Relaxed structures from a DFT study of Co(Me-amd) adsorbed on Si-terminated CoSi2(111)

They can include metastable forms and reference structures, such as a clean host or a free molecule. Learned potentials proposed many of the starting structures, and made any amorphous part.

A slab (C4Co37H9N2Si72), relaxed in rev-vdW-DF2 with the first 54 atoms held:
124
Lattice="11.3475 0 0 -5.6737 9.8272 0 0 0 30" pbc="T T F"
Si 0 2.184 6
Si 3.783 2.184 6
Si 7.565 2.184 6
Si -1.891 5.46 6
Si 1.891 5.46 6
Si 5.674 5.46 6
Si -3.782 8.735 6
Si 0 8.735 6
Si 3.783 8.735 6
Co 1.891 1.092 6.772
Co 5.674 1.092 6.772
Co 9.456 1.092 6.772
Co 0 4.368 6.772
Co 3.783 4.368 6.772
Co 7.565 4.368 6.772
Co -1.891 7.643 6.772
Co 1.891 7.643 6.772
Co 5.674 7.643 6.772
Si 0 0 7.544
Si 3.783 0 7.544
Si 7.565 0 7.544
Si -1.891 3.276 7.544
Si 1.891 3.276 7.544
Si 5.674 3.276 7.544
Si -3.783 6.552 7.544
Si 0 6.552 7.544
Si 3.783 6.552 7.544
Si 1.891 1.092 9.088
Si 5.674 1.092 9.088
Si 9.456 1.092 9.088
Si 0 4.368 9.088
Si 3.783 4.368 9.088
Si 7.565 4.368 9.088
Si -1.891 7.643 9.088
Si 1.891 7.643 9.088
Si 5.674 7.643 9.088
Co 0 0 9.861
Co 3.783 0 9.861
Co 7.565 0 9.861
Co -1.891 3.276 9.861
Co 1.891 3.276 9.861
Co 5.674 3.276 9.861
Co -3.783 6.552 9.861
Co 0 6.552 9.861
Co 3.783 6.552 9.861
Si 0 2.184 10.633
Si 3.783 2.184 10.633
Si 7.565 2.184 10.633
Si -1.891 5.46 10.633
Si 1.891 5.46 10.633
Si 5.674 5.46 10.633
Si -3.782 8.735 10.633
Si 0 8.735 10.633
Si 3.783 8.735 10.633
Si -1.859 3.265 12.195
Si 1.923 3.264 12.193
Si 5.704 3.259 12.172
Si -3.751 6.53 12.18
Si 0.031 6.534 12.2
Si 3.81 6.532 12.178
Si -5.643 9.81 12.193
Si -1.858 9.812 12.196
Si 1.92 9.812 12.195
Co 0.028 2.176 12.928
Co 3.811 2.177 12.939
Co 7.592 2.176 12.937
Co 5.699 5.441 12.931
Co -3.751 8.713 12.937
Co 3.805 8.713 12.94
Co -1.871 5.447 12.952
Co 1.928 5.447 12.957
Co 0.03 8.722 12.954
Si 1.915 1.079 13.698
Si 5.698 1.095 13.706
Si 9.478 1.08 13.7
Si 3.797 4.344 13.741
Si 7.599 4.345 13.736
Si 0.023 4.363 13.717
Si -1.867 7.63 13.725
Si 1.915 7.628 13.732
Si 5.697 7.642 13.714
Si 5.699 5.436 15.133
Si 0.03 2.166 15.245
Si 3.803 2.179 15.262
Si 7.6 2.183 15.26
Si -1.896 5.42 15.277
Si 1.958 5.419 15.281
Si -3.766 8.707 15.252
Si 0.031 8.735 15.269
Si 3.824 8.707 15.252
Co 1.92 1.063 15.994
Co 5.703 1.137 16.014
Co 9.482 1.065 15.994
Co 0.031 4.36 16.015
Co -1.866 7.616 16.044
Co 5.703 7.615 16.022
Co 3.858 4.32 16.077
Co 7.549 4.329 16.072
Co 1.925 7.616 16.052
Si -1.864 9.814 16.646
Si 1.911 3.246 16.677
Si -1.861 3.252 16.671
Si 0.025 6.537 16.678
Si -5.648 9.815 16.661
Si 1.911 9.813 16.651
Si -3.721 6.582 16.822
Si 3.774 6.576 16.826
Si 5.7 3.176 17.177
Co 5.7 5.482 17.395
H 5.667 0.802 18.778
N 5.725 2.873 18.986
N 5.737 5.163 19.27
H 5.706 7.239 19.48
C 5.727 1.541 19.586
C 5.752 3.96 19.804
C 5.758 6.354 20.123
H 6.652 1.347 20.153
H 4.86 1.391 20.25
H 6.689 6.417 20.711
H 4.894 6.381 20.808
C 5.799 3.734 21.29
H 6.661 3.104 21.554
H 4.896 3.201 21.627
H 5.873 4.671 21.846

A slab (C4Co37H9N2Si72), relaxed in rev-vdW-DF2 with the first 54 atoms held:
124
Lattice="11.3475 0 0 -5.6737 9.8272 0 0 0 30" pbc="T T F"
Si 0 2.184 6
Si 3.783 2.184 6
Si 7.565 2.184 6
Si -1.891 5.46 6
Si 1.891 5.46 6
Si 5.674 5.46 6
Si -3.782 8.735 6
Si 0 8.735 6
Si 3.783 8.735 6
Co 1.891 1.092 6.772
Co 5.674 1.092 6.772
Co 9.456 1.092 6.772
Co 0 4.368 6.772
Co 3.783 4.368 6.772
Co 7.565 4.368 6.772
Co -1.891 7.643 6.772
Co 1.891 7.643 6.772
Co 5.674 7.643 6.772
Si 0 0 7.544
Si 3.783 0 7.544
Si 7.565 0 7.544
Si -1.891 3.276 7.544
Si 1.891 3.276 7.544
Si 5.674 3.276 7.544
Si -3.783 6.552 7.544
Si 0 6.552 7.544
Si 3.783 6.552 7.544
Si 1.891 1.092 9.088
Si 5.674 1.092 9.088
Si 9.456 1.092 9.088
Si 0 4.368 9.088
Si 3.783 4.368 9.088
Si 7.565 4.368 9.088
Si -1.891 7.643 9.088
Si 1.891 7.643 9.088
Si 5.674 7.643 9.088
Co 0 0 9.861
Co 3.783 0 9.861
Co 7.565 0 9.861
Co -1.891 3.276 9.861
Co 1.891 3.276 9.861
Co 5.674 3.276 9.861
Co -3.783 6.552 9.861
Co 0 6.552 9.861
Co 3.783 6.552 9.861
Si 0 2.184 10.633
Si 3.783 2.184 10.633
Si 7.565 2.184 10.633
Si -1.891 5.46 10.633
Si 1.891 5.46 10.633
Si 5.674 5.46 10.633
Si -3.782 8.735 10.633
Si 0 8.735 10.633
Si 3.783 8.735 10.633
Si -1.864 3.26 12.195
Si 1.922 3.263 12.178
Si 5.703 3.259 12.172
Si -3.753 6.532 12.196
Si 0.03 6.536 12.2
Si 3.808 6.531 12.193
Si -5.643 9.81 12.193
Si -1.858 9.812 12.18
Si 1.916 9.806 12.195
Co 0.03 2.177 12.939
Co 3.811 2.172 12.931
Co 7.585 2.165 12.937
Co 5.694 5.439 12.94
Co -3.748 8.72 12.937
Co 3.803 8.716 12.928
Co -1.866 5.442 12.954
Co 1.918 5.436 12.956
Co 0.02 8.726 12.954
Si 1.903 1.074 13.714
Si 5.71 1.077 13.739
Si 9.477 1.08 13.699
Si 7.574 4.346 13.706
Si 0.024 4.357 13.731
Si 3.808 4.369 13.739
Si -1.868 7.632 13.726
Si 1.906 7.627 13.717
Si 5.696 7.63 13.698
Si 3.813 2.178 15.133
Si 3.812 8.72 15.245
Si 0.043 2.164 15.252
Si 7.584 2.156 15.259
Si -1.878 5.436 15.269
Si 1.956 5.426 15.279
Si 5.687 5.445 15.263
Si -3.751 8.738 15.253
Si 0.03 8.764 15.279
Co 1.93 1.082 16.022
Co 9.492 1.084 15.994
Co 7.54 4.32 16.015
Co -1.856 7.638 16.045
Co 1.911 7.624 16.015
Co 5.712 7.634 15.994
Co 5.698 1.132 16.076
Co 3.856 4.33 16.073
Co 0.038 4.355 16.051
Si -3.759 6.536 16.646
Si -1.87 3.267 16.651
Si 0.023 6.54 16.678
Si 3.816 6.551 16.676
Si -5.651 9.813 16.661
Si 1.926 9.816 16.671
Si 1.863 3.273 16.82
Si -1.888 9.762 16.828
Si 5.766 3.315 17.178
Co 3.774 2.153 17.395
H 7.826 4.496 18.779
N 6.022 3.478 18.988
N 4.041 2.327 19.271
H 2.249 1.278 19.479
C 7.172 4.149 19.588
C 5.076 2.941 19.806
C 3.004 1.74 20.124
H 7.756 3.466 20.228
H 6.871 5.027 20.182
H 2.502 2.504 20.74
H 3.414 0.955 20.782
C 5.257 3.077 21.292
H 6.195 2.596 21.61
H 5.329 4.138 21.574
H 4.433 2.627 21.85

A slab (C4Co37H9N2Si72), relaxed in rev-vdW-DF2 with the first 54 atoms held:
124
Lattice="11.3475 0 0 -5.6737 9.8272 0 0 0 30" pbc="T T F"
Si 0 2.184 6
Si 3.783 2.184 6
Si 7.565 2.184 6
Si -1.891 5.46 6
Si 1.891 5.46 6
Si 5.674 5.46 6
Si -3.782 8.735 6
Si 0 8.735 6
Si 3.783 8.735 6
Co 1.891 1.092 6.772
Co 5.674 1.092 6.772
Co 9.456 1.092 6.772
Co 0 4.368 6.772
Co 3.783 4.368 6.772
Co 7.565 4.368 6.772
Co -1.891 7.643 6.772
Co 1.891 7.643 6.772
Co 5.674 7.643 6.772
Si 0 0 7.544
Si 3.783 0 7.544
Si 7.565 0 7.544
Si -1.891 3.276 7.544
Si 1.891 3.276 7.544
Si 5.674 3.276 7.544
Si -3.783 6.552 7.544
Si 0 6.552 7.544
Si 3.783 6.552 7.544
Si 1.891 1.092 9.088
Si 5.674 1.092 9.088
Si 9.456 1.092 9.088
Si 0 4.368 9.088
Si 3.783 4.368 9.088
Si 7.565 4.368 9.088
Si -1.891 7.643 9.088
Si 1.891 7.643 9.088
Si 5.674 7.643 9.088
Co 0 0 9.861
Co 3.783 0 9.861
Co 7.565 0 9.861
Co -1.891 3.276 9.861
Co 1.891 3.276 9.861
Co 5.674 3.276 9.861
Co -3.783 6.552 9.861
Co 0 6.552 9.861
Co 3.783 6.552 9.861
Si 0 2.184 10.633
Si 3.783 2.184 10.633
Si 7.565 2.184 10.633
Si -1.891 5.46 10.633
Si 1.891 5.46 10.633
Si 5.674 5.46 10.633
Si -3.782 8.735 10.633
Si 0 8.735 10.633
Si 3.783 8.735 10.633
Si -1.862 3.26 12.194
Si 1.91 3.263 12.192
Si 5.703 3.26 12.187
Si -3.753 6.533 12.188
Si 0.017 6.532 12.182
Si 3.805 6.543 12.19
Si -5.636 9.803 12.199
Si -1.87 9.804 12.185
Si 1.912 9.808 12.182
Co 0.024 2.164 12.95
Co 3.8 2.167 12.927
Co 7.592 2.164 12.934
Co 5.695 5.45 12.923
Co 1.906 5.456 12.938
Co 0.016 8.71 12.939
Co 3.802 8.728 12.938
Co -1.865 5.444 12.952
Co -3.744 8.708 12.977
Si 1.913 1.075 13.724
Si 5.69 1.089 13.7
Si 9.471 1.079 13.727
Si 0.021 4.356 13.724
Si 3.794 4.36 13.692
Si 7.578 4.357 13.706
Si 1.92 7.633 13.732
Si 5.687 7.633 13.714
Si -1.878 7.606 13.766
Si 3.803 2.2 15.229
Si 7.568 2.18 15.247
Si 5.649 5.441 15.222
Si 1.907 5.477 15.249
Si -0.008 8.697 15.161
Si 0.02 2.169 15.262
Si -1.892 5.437 15.26
Si -3.753 8.672 15.29
Si 3.791 8.722 15.255
Co 1.907 1.063 16.04
Co 5.698 1.078 15.999
Co 9.449 1.071 16.047
Co 0.012 4.367 16.039
Co 3.77 4.359 15.998
Co 7.558 4.383 16.008
Co 5.684 7.636 16.021
Co -1.846 7.556 16.145
Co 1.897 7.684 16.063
Si 3.806 0.067 16.599
Si 9.453 3.249 16.634
Si 1.898 3.257 16.698
Si 5.673 3.28 16.665
Si 3.789 6.547 16.671
Si 5.671 9.822 16.684
Si 0.161 6.476 16.829
Si 7.477 6.531 16.781
Si 7.59 0.029 16.867
Co -0.053 8.693 17.44
N -2.629 7.051 18.079
H -2.184 4.996 18.4
C -2.527 8.213 18.909
N -1.385 8.854 18.887
C -2.148 5.943 18.954
H -1.115 6.135 19.285
H 3.761 0.943 19.648
H -4.027 9.573 19.581
H 5.492 0.52 19.726
H -4.497 7.857 19.669
C 4.478 0.127 19.844
H -2.812 5.853 19.831
C -3.666 8.556 19.815
H -3.364 8.553 20.875
H -1.335 9.598 20.877
